Relaxed point defects in PdBa3O4 (Pmmm)

Each is one defect in a periodic cell, named by the atoms that it adds and removes. Nearby atoms may have rearranged, and its site needn't be the most stable one. Unless it was free, the lattice is the bulk crystal's, which may come from another functional.

Ba in place of one O atom (Ba25O31Pd8, charge +2), loosely relaxed in r2SCAN:
64
Lattice="-8.1487 -7.7359 0 8.1487 -7.7359 0 0 -7.7359 9.38" pbc="T T T"
Pd 0.003 -3.876 0.003
Pd -4.095 -7.724 0.092
Pd 4.104 -7.719 0.073
O -2.059 -3.753 0.112
O 2.058 -3.718 0.135
O 6.144 -7.951 0.34
O -6.114 -7.97 0.46
Ba 0.002 -16.733 1.871
Ba -1.864 -9.671 1.851
Ba 1.873 -9.67 1.852
Ba -2.007 -5.797 1.939
Ba 2.02 -5.8 1.935
Ba -2.024 -13.557 1.959
Ba 2.046 -13.542 1.995
O -3.88 -11.927 2.007
O 3.892 -11.899 2.008
O 0.008 -11.696 2.036
O -0.002 -7.723 1.979
O 0.002 -3.786 2.045
Ba 5.274 -9.883 2.116
O -3.903 -7.677 2.131
O 3.95 -7.672 2.122
Ba -5.242 -9.887 2.168
O -1.853 -17.176 4.447
O 1.824 -17.18 4.455
O -2.149 -9.691 4.561
O 2.115 -9.654 4.59
Ba 0.03 -7.683 4.565
Ba -0.012 -19.262 4.677
Ba -4.147 -15.426 4.748
O -6.084 -13.451 4.659
O -2.007 -13.484 4.715
O 2.01 -13.469 4.732
O 6.061 -13.422 4.658
Ba 0.002 -11.497 4.729
Ba -3.908 -11.712 4.762
Ba 3.918 -11.683 4.771
Ba -3.954 -7.681 4.752
Ba 0.004 -15.282 4.936
O -0.123 -7.722 6.971
O -0.006 -19.33 7.286
O 0.004 -15.439 7.315
O -4.056 -11.61 7.303
O 0.002 -11.635 7.341
O 4.022 -11.565 7.311
Ba -2.071 -17.38 7.389
Ba 2.067 -17.371 7.379
O -4.189 -15.462 7.397
O 4.153 -15.461 7.382
Ba -6.127 -13.502 7.358
Ba 6.127 -13.532 7.381
Ba -2.047 -13.512 7.508
Ba 2.051 -13.506 7.51
Ba -2 -9.602 7.526
Ba 1.977 -9.587 7.542
Pd 0.092 -22.801 9.103
Pd 0.001 -19.448 9.328
O -2.023 -19.245 9.28
O 2.023 -19.238 9.268
O -2.046 -15.513 9.269
O 2.039 -15.521 9.303
Pd -0.001 -15.434 9.341
Pd -4.121 -11.743 9.323
Pd 4.112 -11.729 9.329

Ba in place of one O atom (Ba25O31Pd8, charge +4), loosely relaxed in r2SCAN:
64
Lattice="-8.1487 -7.7359 0 8.1487 -7.7359 0 0 -7.7359 9.38" pbc="T T T"
O -2.073 -3.874 0.041
O 2.077 -3.86 0.039
Pd -0.002 -7.703 0.075
O -6.17 -7.882 0.215
O 6.173 -7.876 0.216
Ba -5.322 -9.881 1.886
Ba 5.345 -9.878 1.888
Ba -1.88 -9.663 1.926
Ba 1.894 -9.658 1.913
Ba -2.04 -13.51 1.97
Ba 2.049 -13.506 1.967
O -3.896 -11.875 2
O 3.905 -11.867 2.002
O 0.007 -11.691 2.037
O -3.998 -7.65 2.043
O 3.995 -7.658 2.045
Ba -2.006 -5.806 1.959
Ba 2.014 -5.804 1.955
O 0.007 -3.651 2.041
O 0.017 -7.725 2.105
Ba -0.001 -16.713 2.527
O -1.746 -17.086 4.312
O 1.744 -17.084 4.306
O -6.108 -13.463 4.692
O 6.104 -13.467 4.697
O -2.047 -13.437 4.693
O 2.047 -13.436 4.692
Ba -3.96 -11.677 4.719
Ba 3.965 -11.676 4.718
Ba 0.004 -11.469 4.708
O 2.1 -9.651 4.652
O -2.1 -9.649 4.656
Ba -4.048 -7.705 4.684
Ba 0.002 -7.703 4.662
Ba 4.047 -7.705 4.682
Ba -0.003 -3.907 4.727
Ba -0.004 -15.036 5.156
O -0.003 -7.737 7.188
O -0.007 -19.372 7.304
O -4.124 -15.47 7.33
O 4.119 -15.468 7.333
O -4.106 -11.616 7.288
O -0.005 -11.639 7.33
O 4.102 -11.614 7.287
Ba -2.039 -17.385 7.411
Ba 2.036 -17.383 7.397
Ba -6.115 -13.529 7.391
Ba 6.11 -13.531 7.393
Ba -2.073 -9.698 7.433
Ba 2.069 -9.696 7.431
O -0.01 -15.458 7.47
Ba -2.081 -13.503 7.537
Ba 2.076 -13.499 7.533
Pd 0.001 -7.743 9.149
Pd 0.001 -19.464 9.343
O -2.005 -19.207 9.329
O 2.007 -19.205 9.311
O 2.054 -15.539 9.312
Pd 4.155 -11.752 9.303
Pd -4.152 -11.749 9.306
O -2.056 -15.544 9.357
Pd -4.109 -15.428 9.371
Pd 4.108 -15.43 9.377
Pd 0.002 -11.528 9.367

Ba in place of one O atom (Ba25O31Pd8, charge +3, atomic moments summing to 0.9 μB), loosely relaxed in r2SCAN:
64
Lattice="-8.1487 -7.7359 0 8.1487 -7.7359 0 0 -7.7359 9.38" pbc="T T T"
Pd -4.08 -7.66 0.023
Pd 0.002 -7.687 0.003
Pd 4.078 -7.658 0.019
Pd 0.002 -3.881 0.001
O -2.064 -3.766 0.07
O 2.066 -3.752 0.083
O -6.132 -7.883 0.278
O 6.132 -7.873 0.264
Ba -1.846 -9.661 1.892
Ba 1.857 -9.661 1.882
Ba -2.031 -13.541 1.983
Ba 2.04 -13.537 1.984
O -3.894 -11.909 2.012
O 3.901 -11.897 2.013
O 0.007 -11.686 2.046
Ba -5.206 -9.821 1.971
Ba 5.23 -9.819 1.954
O 0.005 -7.72 2.037
Ba -2.005 -5.788 1.953
Ba 2.01 -5.787 1.952
O -3.941 -7.609 2.076
O 3.945 -7.615 2.075
O 0.002 -3.864 2.059
Ba 0.004 -16.919 2.285
O -1.763 -17.129 4.271
O 1.753 -17.133 4.272
O -2.136 -9.66 4.613
O 2.122 -9.65 4.613
Ba 0.018 -7.699 4.634
Ba -0.004 -19.366 4.739
Ba -4.134 -15.41 4.716
Ba 4.151 -15.404 4.717
O -6.113 -13.474 4.703
O -2.028 -13.451 4.721
O 6.103 -13.468 4.705
O 2.027 -13.445 4.722
Ba -3.952 -11.687 4.735
Ba 3.955 -11.679 4.735
Ba 0.003 -11.481 4.728
Ba 0 -15.166 5.022
O -0.013 -7.748 7.126
O -0.005 -19.35 7.306
O -4.131 -15.458 7.347
O 4.124 -15.454 7.344
O -4.085 -11.616 7.298
O -0.001 -11.623 7.342
O 4.077 -11.604 7.3
Ba -2.052 -17.386 7.409
Ba 2.052 -17.386 7.391
O -0.004 -15.444 7.377
Ba -6.124 -13.542 7.416
Ba 6.122 -13.543 7.418
Ba -2.059 -13.499 7.513
Ba 2.06 -13.495 7.51
Ba -2.033 -9.642 7.494
Ba 2.03 -9.64 7.499
Pd 0.004 -23.041 9.212
Pd 0.001 -19.441 9.346
O -2.016 -19.22 9.315
O 2.018 -19.219 9.297
O -2.037 -15.551 9.305
O 2.037 -15.554 9.28
Pd -4.134 -11.763 9.321
Pd 4.134 -11.761 9.322

Pd in place of one O atom (Ba24O31Pd9, charge -1, atomic moments summing to 1 μB), relaxed in r2SCAN:
64
Lattice="-8.1487 -7.7359 0 8.1487 -7.7359 0 0 -7.7359 9.38" pbc="T T T"
Pd -0.141 -15.278 0.004
O 2.033 -11.685 -0.001
Pd -4.113 -11.561 0
Pd -0.019 -11.621 -0.001
O -2.061 -11.52 0
Pd -6.121 -8.48 0.002
Pd 0.053 -7.712 0.001
O -1.891 -7.625 0.022
O 2.033 -4.148 0
Pd -4.064 -3.884 0
Pd 0.03 -3.822 -0.001
Ba -2.085 -13.507 1.914
Ba 2.035 -9.738 1.908
Ba -2.057 -9.598 1.902
Ba 6.122 -9.599 1.897
Ba 2.033 -5.924 1.94
Ba -1.999 -5.768 1.921
Ba 2.031 -13.584 1.954
O -0.057 -15.39 2.105
O -4.076 -11.598 2.071
O -0.028 -11.613 2.05
O 4.098 -11.607 2.052
O -4.034 -7.655 2.098
O 0.022 -7.735 2.082
O 4.05 -7.738 2.076
O -0.001 -3.857 2.07
Ba -6.113 -9.946 2.25
Ba -0.05 -11.652 4.633
Ba 4.115 -11.647 4.635
O 2.021 -9.657 4.575
Ba -0.026 -15.482 4.696
O -6.116 -13.508 4.681
O -2.045 -13.526 4.688
O 2.036 -13.508 4.696
O 6.104 -13.52 4.689
Ba 8.099 -11.653 4.745
Ba -4.033 -11.647 4.747
O -2.04 -9.681 4.69
O 6.109 -9.681 4.689
Ba -4.061 -7.753 4.694
Ba 4.09 -7.752 4.681
Ba -0.023 -7.748 4.686
O 2.037 -17.395 4.803
Ba 2.036 -9.944 7.129
O -0.033 -19.341 7.328
O 0.013 -15.473 7.301
O 4.041 -15.466 7.296
O -4.031 -15.394 7.273
O -4.055 -11.613 7.329
O -0.007 -11.592 7.308
O 4.067 -11.595 7.309
O -0.051 -7.652 7.281
Ba 2.029 -13.658 7.438
Ba -6.117 -13.583 7.424
Ba 2.032 -17.472 7.47
Ba -2.058 -17.334 7.481
Ba -1.999 -13.506 7.464
Ba 6.065 -13.504 7.457
Ba -2.029 -9.599 7.478
O 2.031 -15.683 9.378
Pd 4.01 -15.448 9.377
O 5.954 -15.368 9.357
Pd -3.947 -15.288 9.374
O -2.022 -11.528 9.378
